Relaxed point defects in ReTeSeCl4 (I-4)

Each is one defect in a periodic cell, named by the atoms that it adds and removes. Nearby atoms may have rearranged, and its site needn't be the most stable one. Unless it was free, the lattice is the bulk crystal's, which may come from another functional.

One interstitial Te atom (Cl32Re8Se8Te9, charge +4), loosely relaxed in r2SCAN+rVV10:
57
Lattice="10.7931 0 0 0 -10.7931 0 0 0 -13.2941" pbc="T T T"
Cl 6.429 -7.978 -13.109
Cl 4.356 -2.811 -13.112
Re 10.575 -1.348 -12.257
Re 0.227 -9.451 -12.241
Cl 9.861 -7.259 -12.074
Cl 0.952 -3.537 -12.101
Se 8.822 -10.47 -11.876
Se 1.977 -0.334 -11.877
Te 1.841 -7.399 -11.505
Te 8.991 -3.424 -11.54
Cl 6.869 -2.48 -11.199
Cl 3.941 -8.386 -11.144
Cl 6.983 -6.043 -10.198
Cl 3.754 -4.745 -10.171
Cl 0.548 -9.119 -9.811
Cl 10.229 -1.719 -9.833
Cl 7.265 -9.576 -8.945
Cl 3.466 -1.202 -8.913
Te 8.538 -7.63 -8.468
Te 2.214 -3.157 -8.419
Se 4.843 -7.321 -8.111
Se 5.924 -3.456 -8.137
Cl 8.992 -4.836 -7.97
Cl 1.78 -5.943 -7.897
Re 6.696 -5.749 -7.781
Re 4.077 -5.026 -7.755
Cl 2.365 -9.648 -6.757
Cl 8.431 -1.118 -6.837
Cl 9.42 -8.442 -6.414
Cl 1.35 -2.345 -6.359
Re 5.027 -6.668 -5.761
Re 5.784 -4.091 -5.78
Se 7.338 -5.949 -5.455
Cl 5.166 -1.62 -5.471
Cl 5.658 -9.132 -5.446
Se 3.481 -4.807 -5.418
Te 7.492 -2.152 -4.995
Te 3.334 -8.605 -4.933
Cl 0.891 -6.773 -3.945
Cl 9.902 -4.047 -3.905
Cl 9.167 -10.326 -3.388
Cl 1.634 -0.442 -3.39
Cl 4.852 -6.945 -3.303
Cl 6 -3.795 -3.327
Cl 8.597 -6.78 -2.592
Cl 2.172 -4.053 -2.527
Te 10.774 -5.435 -2.22
Te 7.41 -8.969 -1.663
Te 3.366 -1.841 -1.67
Se 0.356 -8.83 -1.282
Se 10.444 -1.942 -1.305
Cl 3.702 -10.135 -1.195
Cl 7.108 -0.677 -1.194
Re 9.457 -10.546 -0.942
Re 1.343 -0.233 -0.945
Cl 2.449 -6.403 -0.372
Cl 8.423 -4.434 -0.445

One interstitial Te atom (Cl32Re8Se8Te9, charge -2), loosely relaxed in r2SCAN+rVV10:
57
Lattice="10.7931 0 0 0 -10.7931 0 0 0 -13.2941" pbc="T T T"
Cl 6.495 -7.905 -13.285
Cl 4.247 -2.916 -13.071
Re 0.223 -9.437 -12.289
Re 10.49 -1.325 -12.296
Cl 9.927 -7.226 -12.094
Cl 0.761 -3.564 -12.058
Se 8.778 -10.381 -11.976
Se 1.906 -0.378 -11.879
Te 8.736 -3.295 -11.567
Te 1.933 -7.461 -11.531
Cl 6.749 -2.103 -11.11
Cl 3.953 -8.562 -10.98
Cl 6.921 -6.045 -10.258
Cl 3.773 -4.913 -10.215
Cl 10.223 -1.596 -9.868
Cl 0.456 -9.118 -9.842
Cl 6.654 -9.592 -9.571
Cl 3.36 -1.32 -9.073
Te 2.207 -3.337 -8.492
Se 5.928 -3.538 -8.263
Cl 8.969 -4.732 -8.178
Te 8.297 -8.199 -7.976
Se 4.915 -7.403 -8.021
Cl 1.851 -6.057 -7.891
Re 6.786 -5.794 -7.845
Re 4.128 -5.113 -7.749
Cl 8.536 -1.176 -7.193
Cl 1.245 -2.442 -6.523
Cl 2.443 -9.594 -6.407
Cl 10.1 -7.566 -6.385
Re 5.819 -4.027 -5.898
Te 6.709 -9.141 -5.844
Cl 4.751 -1.817 -5.832
Re 5.245 -6.685 -5.726
Se 7.497 -5.763 -5.509
Se 3.603 -4.878 -5.393
Te 7.52 -2.02 -5.215
Te 3.356 -8.394 -4.556
Cl 9.508 -3.1 -4.435
Cl 1.464 -6.824 -4.146
Cl 5.136 -10.264 -3.735
Cl 9.321 -10.314 -3.471
Cl 6.073 -3.575 -3.448
Cl 1.701 -0.453 -3.385
Cl 5.207 -6.785 -3.226
Cl 8.804 -6.768 -2.41
Cl 2.252 -3.895 -2.438
Te 7.59 -8.757 -1.911
Te 3.352 -1.915 -1.727
Se 0.411 -8.819 -1.338
Se 10.421 -1.962 -1.346
Cl 7.26 -0.772 -1.298
Re 9.478 -10.524 -1.015
Cl 3.53 -9.924 -0.985
Re 1.345 -0.247 -0.94
Cl 7.947 -4.291 -0.271
Cl 2.766 -6.448 -0.222

One interstitial Te atom (Cl32Re8Se8Te9, charge +1, atomic moments summing to 0.6 μB), loosely relaxed in r2SCAN+rVV10:
57
Lattice="10.7931 0 0 0 -10.7931 0 0 0 -13.2941" pbc="T T T"
Cl 2.421 -5.751 -13.007
Cl 6.842 -7.496 -12.897
Re 10.371 -1.296 -12.358
Re 0.621 -9.582 -12.318
Te 3.255 -8.467 -12.256
Cl 0.19 -3.657 -12.235
Se 1.954 -0.839 -12.121
Cl 10.481 -7.254 -11.989
Se 9.034 -10.116 -11.873
Te 8.366 -2.979 -11.53
Cl 6.46 -1.659 -11.024
Te 1.681 -6.219 -10.76
Cl 4.412 -9.871 -10.75
Cl 7.028 -5.992 -10.069
Cl 3.888 -4.929 -10.13
Cl 0.873 -9.34 -9.921
Cl 10.218 -1.589 -9.899
Cl 7.449 -9.548 -8.892
Cl 3.26 -1.369 -8.949
Te 8.654 -7.588 -8.364
Te 2.116 -3.278 -8.262
Se 4.972 -7.397 -7.99
Se 5.88 -3.491 -8.003
Cl 9.01 -4.776 -7.857
Cl 1.85 -6.212 -7.822
Re 6.749 -5.752 -7.627
Re 4.083 -5.136 -7.629
Cl 2.444 -9.644 -6.876
Cl 8.399 -1.238 -6.859
Cl 9.613 -8.416 -6.39
Cl 1.232 -2.463 -6.286
Re 5.716 -4.101 -5.654
Re 5.099 -6.77 -5.641
Cl 4.729 -1.839 -5.461
Cl 6.079 -9.017 -5.389
Se 7.352 -5.89 -5.272
Se 3.462 -4.988 -5.28
Te 3.289 -8.684 -4.9
Te 7.522 -2.186 -4.893
Cl 1.315 -7.471 -4.379
Cl 9.468 -3.421 -4.35
Cl 1.343 -0.59 -3.599
Cl 9.115 -10.002 -3.386
Cl 4.815 -7.021 -3.191
Cl 5.945 -3.819 -3.22
Cl 1.576 -4.307 -2.489
Cl 9.067 -6.42 -2.144
Te 2.93 -2.372 -2.097
Te 7.743 -8.337 -1.634
Cl 3.606 -10.522 -1.49
Se 0.65 -8.883 -1.372
Se 10.049 -1.846 -1.413
Re 1.252 -0.454 -1.139
Cl 7.135 -0.238 -1.069
Re 9.5 -10.302 -0.959
Cl 7.484 -3.935 -0.195
Cl 4.181 -3.087 -0.228

One interstitial Te atom (Cl32Re8Se8Te9, charge +3, atomic moments summing to 0.7 μB), loosely relaxed in r2SCAN+rVV10:
57
Lattice="10.7931 0 0 0 -10.7931 0 0 0 -13.2941" pbc="T T T"
Cl 4.38 -2.864 -13.15
Cl 6.455 -8.041 -13.049
Re 0.352 -9.466 -12.297
Re 10.586 -1.342 -12.317
Cl 0.856 -3.592 -12.162
Cl 10.074 -7.235 -12.123
Se 2.033 -0.428 -11.965
Se 8.91 -10.393 -11.919
Te 2.128 -7.544 -11.496
Te 8.915 -3.317 -11.467
Cl 6.845 -2.262 -11.106
Cl 4.078 -8.747 -10.961
Cl 6.993 -6.017 -10.159
Cl 3.817 -4.78 -10.174
Cl 0.586 -9.191 -9.864
Cl 10.325 -1.641 -9.875
Cl 3.496 -1.18 -8.976
Cl 7.258 -9.585 -8.943
Te 2.251 -3.134 -8.47
Te 8.522 -7.643 -8.422
Se 4.84 -7.313 -8.068
Se 5.927 -3.445 -8.085
Cl 1.778 -5.923 -7.929
Cl 8.988 -4.866 -7.915
Re 6.689 -5.745 -7.729
Re 4.073 -5.012 -7.742
Cl 8.569 -1.318 -6.941
Cl 2.265 -9.593 -6.771
Cl 1.315 -2.3 -6.478
Cl 9.384 -8.499 -6.383
Re 4.967 -6.644 -5.722
Re 5.748 -4.056 -5.735
Cl 4.917 -1.741 -5.503
Cl 5.49 -9.143 -5.372
Se 7.281 -5.941 -5.392
Se 3.436 -4.766 -5.412
Te 7.635 -2.234 -5.001
Te 3.163 -8.502 -4.939
Cl 9.591 -3.525 -4.399
Cl 0.623 -6.454 -3.932
Cl 1.639 -0.549 -3.465
Cl 9.189 -10.241 -3.416
Cl 4.745 -6.917 -3.275
Cl 6.011 -3.801 -3.284
Cl 8.474 -6.6 -2.486
Cl 2.196 -4.157 -2.355
Te 10.593 -5.508 -1.929
Te 3.356 -2.015 -1.768
Te 7.408 -8.945 -1.667
Se 10.399 -1.941 -1.37
Cl 3.696 -10.179 -1.286
Se 0.501 -8.849 -1.345
Cl 7.168 -0.643 -1.207
Re 9.518 -10.497 -0.988
Re 1.388 -0.306 -1.024
Cl 8.236 -4.413 -0.263
Cl 2.983 -6.597 -0.208

One interstitial Te atom (Cl32Re8Se8Te9, charge -1, atomic moments summing to 0.7 μB), loosely relaxed in r2SCAN+rVV10:
57
Lattice="10.7931 0 0 0 -10.7931 0 0 0 -13.2941" pbc="T T T"
Cl 6.574 -7.876 -13.145
Cl 4.29 -2.919 -13.094
Re 0.275 -9.451 -12.293
Re 10.54 -1.34 -12.308
Cl 9.972 -7.242 -12.079
Cl 0.797 -3.578 -12.084
Se 8.842 -10.4 -11.956
Se 1.965 -0.392 -11.913
Te 8.775 -3.308 -11.596
Te 1.966 -7.465 -11.541
Cl 6.797 -2.109 -11.096
Cl 3.989 -8.562 -10.993
Cl 6.883 -6.046 -10.262
Cl 3.731 -4.919 -10.198
Cl 10.274 -1.623 -9.878
Cl 0.508 -9.151 -9.846
Cl 6.652 -9.571 -9.502
Cl 3.312 -1.326 -9.062
Te 2.166 -3.338 -8.48
Se 5.881 -3.539 -8.286
Cl 8.957 -4.781 -8.192
Te 8.22 -8.201 -8.055
Se 4.882 -7.4 -8.013
Cl 1.807 -6.065 -7.864
Re 6.75 -5.786 -7.858
Re 4.088 -5.124 -7.743
Cl 8.479 -1.154 -7.226
Cl 2.412 -9.545 -6.456
Cl 1.227 -2.441 -6.507
Cl 9.779 -7.774 -6.065
Re 5.791 -4.012 -5.918
Cl 4.73 -1.811 -5.869
Te 6.854 -9.007 -5.691
Re 5.248 -6.675 -5.711
Se 7.497 -5.689 -5.526
Se 3.588 -4.867 -5.385
Te 7.512 -2.02 -5.231
Te 3.299 -8.353 -4.598
Cl 9.492 -3.09 -4.463
Cl 1.425 -6.829 -4.255
Cl 5.198 -10.223 -3.918
Cl 6.064 -3.557 -3.473
Cl 9.292 -10.296 -3.449
Cl 1.715 -0.459 -3.416
Cl 5.185 -6.78 -3.229
Cl 8.78 -6.761 -2.385
Cl 2.25 -3.931 -2.423
Te 7.598 -8.737 -1.786
Te 3.368 -1.95 -1.746
Se 10.443 -1.959 -1.363
Se 0.444 -8.823 -1.343
Cl 7.268 -0.748 -1.262
Cl 3.584 -9.956 -1.068
Re 9.504 -10.522 -1.003
Re 1.376 -0.256 -0.969
Cl 7.959 -4.252 -0.308
Cl 2.799 -6.459 -0.228

One interstitial Se atom (Cl32Re8Se9Te8, charge +2), loosely relaxed in r2SCAN+rVV10:
57
Lattice="10.7931 0 0 0 -10.7931 0 0 0 -13.2941" pbc="T T T"
Cl 6.493 -7.825 -13.079
Cl 4.222 -2.782 -13.042
Re 0.148 -9.441 -12.314
Re 10.468 -1.329 -12.342
Cl 9.869 -7.23 -12.081
Cl 0.778 -3.525 -12.106
Se 8.719 -10.438 -11.997
Se 1.878 -0.34 -11.949
Te 8.772 -3.355 -11.664
Te 1.876 -7.479 -11.55
Cl 6.759 -2.237 -11.091
Cl 3.895 -8.602 -11.011
Cl 6.771 -6.044 -10.291
Cl 3.472 -4.908 -10.117
Cl 0.385 -9.203 -9.869
Cl 10.175 -1.634 -9.911
Cl 3.097 -1.391 -9.016
Cl 7.419 -9.587 -8.891
Te 8.524 -7.507 -8.588
Se 5.623 -3.502 -8.302
Te 1.993 -3.359 -8.294
Cl 8.826 -4.657 -8.234
Se 4.849 -7.399 -8.03
Re 6.606 -5.696 -7.867
Cl 1.699 -6.136 -7.72
Re 3.945 -5.143 -7.698
Cl 2.484 -9.622 -6.698
Cl 9.642 -8.156 -6.612
Cl 1.492 -2.442 -6.151
Cl 9.395 -1.668 -6.092
Se 6.924 -1.644 -6.003
Re 5.696 -3.979 -5.898
Re 5.131 -6.674 -5.724
Se 7.388 -5.749 -5.582
Cl 4.59 -1.756 -5.602
Cl 6.149 -8.907 -5.428
Se 3.513 -4.915 -5.318
Te 3.369 -8.55 -4.797
Cl 1.391 -7.355 -4.254
Cl 9.586 -4.168 -3.939
Te 8.32 -2.152 -3.816
Cl 9.148 -10.287 -3.523
Cl 1.607 -0.398 -3.459
Cl 6.143 -3.651 -3.44
Cl 5.007 -6.806 -3.25
Cl 8.543 -6.856 -2.467
Cl 2.232 -3.917 -2.366
Te 7.375 -8.734 -1.725
Te 3.309 -1.907 -1.719
Se 0.305 -8.775 -1.352
Se 10.448 -1.94 -1.393
Cl 7.242 -0.964 -1.373
Cl 3.507 -9.892 -1.189
Re 9.393 -10.52 -1.043
Re 1.301 -0.189 -1.011
Cl 7.957 -4.285 -0.394
Cl 2.694 -6.466 -0.218

One interstitial Se atom (Cl32Re8Se9Te8, charge +4), relaxed in r2SCAN+rVV10:
57
Lattice="10.7931 0 0 0 -10.7931 0 0 0 -13.2941" pbc="T T T"
Cl 6.446 -7.701 -13.222
Cl 4.153 -2.958 -12.952
Re 10.464 -1.356 -12.314
Re 0.3 -9.491 -12.227
Cl 0.619 -3.622 -12.112
Se 8.823 -10.372 -11.993
Cl 10.058 -7.262 -11.965
Se 1.916 -0.501 -11.874
Te 8.63 -3.248 -11.569
Te 2.088 -7.587 -11.402
Cl 4.065 -8.806 -10.96
Cl 6.725 -1.964 -10.995
Cl 6.955 -5.966 -10.147
Cl 3.746 -5.016 -10.104
Cl 10.189 -1.646 -9.889
Cl 0.5 -9.304 -9.796
Cl 7.595 -9.453 -9.046
Cl 3.169 -1.456 -8.927
Te 8.708 -7.451 -8.445
Te 2.047 -3.449 -8.363
Se 5.73 -3.491 -8.105
Se 5.011 -7.483 -8.015
Cl 8.897 -4.622 -7.948
Cl 1.834 -6.29 -7.824
Re 6.694 -5.711 -7.733
Re 4.04 -5.248 -7.702
Cl 8.435 -1.058 -6.798
Cl 2.328 -9.656 -6.747
Cl 9.622 -8.286 -6.441
Cl 1.189 -2.644 -6.339
Re 5.125 -6.782 -5.67
Re 5.631 -4.078 -5.75
Cl 6.241 -9.13 -5.577
Cl 4.623 -1.864 -5.541
Se 7.351 -5.802 -5.389
Se 3.444 -5.044 -5.325
Te 7.502 -2.163 -4.98
Te 3.224 -8.659 -4.855
Cl 1.366 -7.402 -4.243
Cl 9.439 -3.256 -4.243
Se 6.457 -10.391 -3.584
Cl 9.479 -10.264 -3.438
Cl 1.641 -0.385 -3.379
Cl 5.916 -3.777 -3.303
Cl 5.033 -7.068 -3.245
Cl 8.744 -6.557 -2.395
Cl 2.173 -4.021 -2.325
Te 7.684 -8.477 -1.694
Te 3.337 -2.09 -1.647
Se 10.499 -1.96 -1.373
Cl 7.278 -0.707 -1.445
Se 0.506 -8.748 -1.232
Re 9.562 -10.515 -1.066
Cl 3.618 -10.036 -1.073
Re 1.401 -0.215 -0.966
Cl 7.732 -4.079 -0.292
Cl 2.883 -6.549 -0.06

One interstitial Se atom (Cl32Re8Se9Te8, charge -2), loosely relaxed in r2SCAN+rVV10:
57
Lattice="10.7931 0 0 0 -10.7931 0 0 0 -13.2941" pbc="T T T"
Cl 6.661 -7.826 -13.171
Cl 4.14 -3.145 -13.086
Re 0.359 -9.518 -12.375
Re 10.491 -1.353 -12.292
Cl 10.227 -7.227 -12.186
Se 8.876 -10.335 -11.986
Cl 0.63 -3.637 -11.987
Se 1.978 -0.518 -11.992
Te 2.169 -7.648 -11.603
Te 8.657 -3.182 -11.41
Cl 4.145 -8.838 -11
Cl 6.693 -1.942 -10.906
Cl 6.991 -5.591 -10.08
Cl 3.716 -4.944 -10.106
Cl 0.621 -9.22 -9.945
Cl 10.23 -1.535 -9.837
Cl 7.801 -8.77 -9.596
Cl 2.828 -1.815 -9.118
Te 1.845 -3.816 -8.291
Se 5.315 -7.389 -8.106
Cl 2.118 -6.767 -8.095
Te 9.172 -7.183 -8.015
Cl 8.639 -3.969 -7.93
Se 5.538 -3.412 -7.906
Re 4.039 -5.329 -7.669
Re 6.78 -5.502 -7.646
Cl 3.058 -10.038 -7.153
Se 9.696 -9.2 -6.775
Cl 8.007 -0.864 -6.549
Cl 1.035 -2.648 -6.401
Cl 10.445 -5.867 -6.116
Re 5.247 -6.866 -5.732
Re 5.499 -4.169 -5.591
Cl 6.488 -8.97 -5.526
Se 7.377 -5.718 -5.308
Se 3.353 -5.349 -5.342
Cl 4.323 -2.014 -5.238
Te 3.703 -9.023 -5.115
Te 7.131 -2.153 -4.753
Cl 1.555 -8.171 -4.599
Cl 9.209 -3.184 -4.227
Cl 9.202 -10.362 -3.478
Cl 1.576 -0.758 -3.475
Cl 4.926 -7.27 -3.28
Cl 5.67 -4.09 -3.102
Cl 8.846 -6.761 -2.388
Cl 1.936 -4.228 -2.354
Te 7.638 -8.731 -1.83
Te 3.182 -2.281 -1.783
Se 0.512 -8.955 -1.441
Cl 3.622 -10.298 -1.316
Se 10.309 -2.056 -1.313
Cl 7.192 -0.692 -1.2
Re 9.495 -10.559 -1.034
Re 1.331 -0.431 -1.035
Cl 3.092 -6.731 -0.304
Cl 7.775 -4.209 -0.076

One interstitial Se atom (Cl32Re8Se9Te8, charge +1, atomic moments summing to 0.7 μB), loosely relaxed in r2SCAN+rVV10:
57
Lattice="10.7931 0 0 0 -10.7931 0 0 0 -13.2941" pbc="T T T"
Cl 6.452 -7.886 -13.152
Cl 4.254 -2.765 -13.039
Re 0.154 -9.432 -12.312
Re 10.487 -1.319 -12.339
Cl 9.862 -7.222 -12.078
Cl 0.799 -3.52 -12.102
Se 8.729 -10.432 -12.016
Se 1.892 -0.324 -11.944
Te 8.786 -3.344 -11.681
Te 1.861 -7.467 -11.53
Cl 6.776 -2.233 -11.091
Cl 3.888 -8.575 -10.975
Cl 6.782 -6.016 -10.248
Cl 3.491 -4.907 -10.141
Cl 0.373 -9.193 -9.857
Cl 10.171 -1.632 -9.907
Cl 3.079 -1.398 -9.049
Cl 7.423 -9.539 -8.876
Te 8.52 -7.459 -8.526
Se 5.595 -3.47 -8.264
Te 1.977 -3.372 -8.336
Cl 8.815 -4.626 -8.186
Se 4.868 -7.385 -8.006
Cl 1.673 -6.155 -7.778
Re 6.591 -5.653 -7.815
Re 3.922 -5.144 -7.711
Cl 2.492 -9.615 -6.747
Cl 9.609 -8.139 -6.544
Cl 1.475 -2.429 -6.206
Cl 9.349 -1.806 -6.157
Re 5.583 -3.938 -5.865
Se 6.811 -1.602 -5.893
Re 5.096 -6.643 -5.7
Cl 4.498 -1.696 -5.621
Se 7.322 -5.639 -5.499
Cl 6.175 -8.853 -5.409
Se 3.418 -4.926 -5.343
Te 3.379 -8.564 -4.818
Cl 1.378 -7.413 -4.261
Cl 10.092 -4.342 -3.969
Te 8.556 -2.498 -3.949
Cl 9.176 -10.245 -3.509
Cl 1.628 -0.399 -3.455
Cl 5.833 -3.645 -3.439
Cl 4.916 -6.839 -3.237
Cl 8.523 -6.86 -2.491
Cl 2.28 -3.891 -2.347
Te 7.399 -8.8 -1.797
Te 3.344 -1.876 -1.715
Se 10.469 -1.93 -1.389
Cl 7.29 -0.963 -1.4
Se 0.313 -8.768 -1.349
Cl 3.516 -9.858 -1.183
Re 9.415 -10.523 -1.055
Re 1.319 -0.178 -1.004
Cl 7.967 -4.287 -0.404
Cl 2.702 -6.44 -0.183

One interstitial Se atom (Cl32Re8Se9Te8, charge +3, atomic moments summing to 0.8 μB), relaxed in r2SCAN+rVV10:
57
Lattice="10.7931 0 0 0 -10.7931 0 0 0 -13.2941" pbc="T T T"
Cl 6.448 -7.681 -13.241
Cl 4.164 -2.992 -12.965
Re 10.473 -1.352 -12.302
Re 0.293 -9.487 -12.224
Cl 0.647 -3.613 -12.11
Se 8.817 -10.377 -11.983
Cl 10.05 -7.254 -11.99
Se 1.924 -0.484 -11.866
Te 8.648 -3.253 -11.591
Te 2.074 -7.577 -11.42
Cl 4.064 -8.771 -10.952
Cl 6.724 -2.006 -10.987
Cl 6.956 -5.976 -10.142
Cl 3.732 -4.969 -10.094
Cl 10.185 -1.661 -9.88
Cl 0.497 -9.275 -9.792
Cl 7.569 -9.454 -9.03
Cl 3.19 -1.443 -8.924
Te 8.687 -7.435 -8.463
Te 2.054 -3.444 -8.377
Se 5.747 -3.494 -8.079
Se 4.981 -7.443 -8.013
Cl 8.908 -4.632 -7.948
Cl 1.812 -6.247 -7.825
Re 6.698 -5.717 -7.708
Re 4.034 -5.206 -7.673
Cl 2.326 -9.646 -6.802
Cl 8.426 -1.07 -6.798
Cl 9.652 -8.276 -6.476
Cl 1.165 -2.625 -6.361
Re 5.124 -6.778 -5.661
Re 5.636 -4.089 -5.72
Cl 6.253 -9.091 -5.587
Cl 4.62 -1.873 -5.497
Se 7.359 -5.812 -5.377
Se 3.436 -5.042 -5.31
Te 7.513 -2.188 -4.971
Te 3.224 -8.664 -4.899
Cl 1.357 -7.43 -4.259
Cl 9.463 -3.293 -4.278
Se 6.452 -10.361 -3.588
Cl 9.484 -10.226 -3.437
Cl 1.677 -0.467 -3.371
Cl 5.928 -3.8 -3.273
Cl 5.013 -7.09 -3.239
Cl 8.787 -6.545 -2.382
Cl 2.135 -4.048 -2.319
Te 7.708 -8.469 -1.702
Te 3.31 -2.11 -1.651
Se 10.455 -1.954 -1.364
Cl 7.254 -0.669 -1.432
Se 0.538 -8.783 -1.233
Cl 3.635 -10.096 -1.08
Re 9.554 -10.497 -1.046
Re 1.39 -0.264 -0.942
Cl 7.734 -4.065 -0.321
Cl 2.885 -6.55 -0.084

One interstitial Se atom (Cl32Re8Se9Te8, charge -1, atomic moments summing to 0.7 μB), loosely relaxed in r2SCAN+rVV10:
57
Lattice="10.7931 0 0 0 -10.7931 0 0 0 -13.2941" pbc="T T T"
Cl 6.664 -7.816 -13.096
Cl 4.175 -3.118 -13.143
Re 0.339 -9.544 -12.339
Re 10.491 -1.39 -12.293
Cl 10.195 -7.261 -12.125
Cl 0.655 -3.663 -12.04
Se 1.971 -0.542 -11.998
Se 8.868 -10.379 -11.946
Te 2.168 -7.667 -11.61
Te 8.677 -3.252 -11.463
Cl 4.134 -8.867 -11.006
Cl 6.703 -2.036 -10.94
Cl 3.834 -4.975 -10.18
Cl 7.072 -5.814 -10.096
Cl 0.634 -9.248 -9.906
Cl 10.264 -1.605 -9.84
Cl 7.818 -9.114 -9.207
Cl 3.026 -1.651 -9.09
Te 1.994 -3.702 -8.47
Se 5.236 -7.425 -8.08
Te 9.047 -7.271 -8.07
Cl 2.031 -6.573 -8.11
Cl 8.739 -4.152 -7.968
Se 5.646 -3.456 -8.02
Re 6.795 -5.586 -7.675
Re 4.078 -5.293 -7.722
Cl 2.797 -9.902 -6.96
Cl 7.894 -0.973 -6.87
Cl 1.026 -2.772 -6.523
Se 9.685 -8.926 -6.327
Cl 10.361 -6.157 -6.043
Re 5.216 -6.823 -5.724
Re 5.543 -4.119 -5.685
Cl 6.41 -8.97 -5.476
Se 3.376 -5.238 -5.392
Cl 4.361 -1.953 -5.419
Se 7.366 -5.708 -5.322
Te 3.653 -8.94 -4.978
Te 7.154 -2.065 -4.911
Cl 9.243 -3.065 -4.383
Cl 1.603 -7.96 -4.294
Cl 1.551 -0.713 -3.488
Cl 9.159 -10.36 -3.44
Cl 4.964 -7.116 -3.264
Cl 5.783 -3.878 -3.218
Cl 8.797 -6.796 -2.385
Cl 1.967 -4.219 -2.368
Te 7.589 -8.743 -1.762
Te 3.172 -2.246 -1.81
Se 0.461 -8.953 -1.397
Cl 3.584 -10.26 -1.311
Se 10.296 -2.057 -1.328
Cl 7.179 -0.73 -1.186
Re 9.462 -10.575 -0.999
Re 1.309 -0.422 -1.037
Cl 3.071 -6.751 -0.307
Cl 7.802 -4.269 -0.123

One interstitial Cl atom (Cl33Re8Se8Te8, charge +1), relaxed in r2SCAN+rVV10:
57
Lattice="10.7931 0 0 0 -10.7931 0 0 0 -13.2941" pbc="T T T"
Cl 6.577 -7.906 -13.08
Cl 4.15 -2.964 -13.069
Re 10.448 -1.401 -12.472
Re 0.245 -9.525 -12.378
Cl 0.626 -3.671 -12.286
Se 8.774 -10.45 -12.167
Cl 9.959 -7.328 -11.979
Se 1.897 -0.523 -12.034
Te 8.623 -3.307 -11.746
Te 2.059 -7.591 -11.55
Cl 6.706 -2.101 -11.021
Cl 4.018 -8.746 -10.935
Cl 3.923 -5.009 -10.044
Cl 10.202 -1.757 -10.032
Cl 0.49 -9.424 -9.93
Cl 6.959 -6.551 -9.669
Cl 8.015 -9.921 -9.301
Cl 3.705 -1.169 -9.054
Te 9.201 -7.986 -8.719
Te 2.354 -3.076 -8.601
Se 5.986 -3.641 -8.008
Cl 1.656 -5.724 -7.868
Se 4.585 -7.364 -7.599
Cl 8.935 -5.297 -7.583
Re 4.004 -5.006 -7.564
Re 6.557 -5.923 -7.307
Cl 8.49 -1.398 -7.06
Cl 10.53 -8.868 -7.019
Cl 7.598 -8.116 -6.872
Cl 1.242 -2.117 -6.765
Cl 2.564 -9.674 -6.262
Re 5.634 -3.927 -5.616
Cl 4.911 -1.581 -5.648
Re 4.766 -6.493 -5.32
Se 3.279 -4.545 -5.283
Te 7.614 -2.141 -5.009
Se 7.069 -5.741 -4.934
Cl 5.553 -8.804 -4.777
Cl 9.526 -3.459 -4.466
Te 2.87 -8.215 -4.417
Cl 0.826 -6.985 -4.44
Cl 9.24 -10.103 -3.611
Cl 1.669 -0.545 -3.512
Cl 5.888 -3.444 -3.207
Cl 4.528 -6.487 -2.886
Cl 2.001 -4.078 -2.293
Cl 8.831 -6.637 -2.185
Te 7.581 -8.618 -1.801
Te 3.227 -2.112 -1.768
Se 10.351 -1.947 -1.545
Cl 7.203 -0.632 -1.477
Se 0.466 -8.824 -1.41
Re 9.476 -10.485 -1.173
Cl 3.603 -10.126 -1.22
Re 1.329 -0.309 -1.085
Cl 7.629 -4.138 -0.408
Cl 2.908 -6.537 -0.141

One interstitial Cl atom (Cl33Re8Se8Te8, charge +3), relaxed in r2SCAN+rVV10:
57
Lattice="10.7931 0 0 0 -10.7931 0 0 0 -13.2941" pbc="T T T"
Cl 6.641 -7.623 -13.176
Cl 3.838 -3.304 -13.225
Re 0.282 -9.424 -12.298
Re 10.426 -1.208 -12.159
Cl 10.179 -7.161 -12.103
Se 1.983 -0.434 -11.986
Se 8.76 -10.196 -11.936
Cl 0.483 -3.479 -11.91
Te 8.33 -3.093 -11.757
Te 2.222 -7.542 -11.674
Cl 6.293 -1.958 -11.628
Cl 4.139 -8.803 -11.117
Cl 4.073 -4.976 -10.148
Cl 7.246 -5.892 -9.966
Cl 0.593 -9.2 -9.9
Cl 10.396 -1.218 -9.812
Cl 8.279 -2.303 -9.044
Cl 3.432 -1.346 -8.953
Cl 7.551 -9.608 -8.825
Te 2.272 -3.336 -8.484
Te 8.73 -7.647 -8.205
Se 5.111 -7.459 -8.038
Cl 1.989 -6.205 -7.978
Se 6.003 -3.439 -7.917
Re 4.197 -5.213 -7.768
Re 6.821 -5.745 -7.581
Cl 9.14 -4.957 -7.502
Cl 2.342 -9.606 -6.866
Cl 1.214 -2.596 -6.537
Cl 9.518 -8.482 -6.179
Cl 8.211 -0.91 -6.239
Re 5.081 -6.813 -5.678
Re 5.75 -4.136 -5.607
Cl 5.986 -9.076 -5.394
Se 3.479 -4.989 -5.413
Cl 4.745 -1.896 -5.335
Se 7.308 -5.965 -5.178
Te 3.204 -8.668 -4.893
Te 7.426 -2.237 -4.495
Cl 1.316 -7.34 -4.369
Cl 9.472 -3.379 -4.133
Cl 1.512 -0.526 -3.456
Cl 9.198 -10.239 -3.41
Cl 4.751 -7.061 -3.243
Cl 5.75 -4.029 -3.138
Cl 1.748 -4.031 -2.562
Cl 8.9 -6.663 -2.369
Te 3.08 -2.215 -1.858
Te 7.583 -8.555 -1.818
Se 0.451 -8.821 -1.379
Cl 3.585 -10.179 -1.305
Se 10.309 -1.867 -1.255
Cl 7.153 -0.503 -1.241
Re 9.429 -10.403 -0.977
Re 1.332 -0.267 -1.005
Cl 7.947 -3.935 -0.627
Cl 3.003 -6.675 -0.391
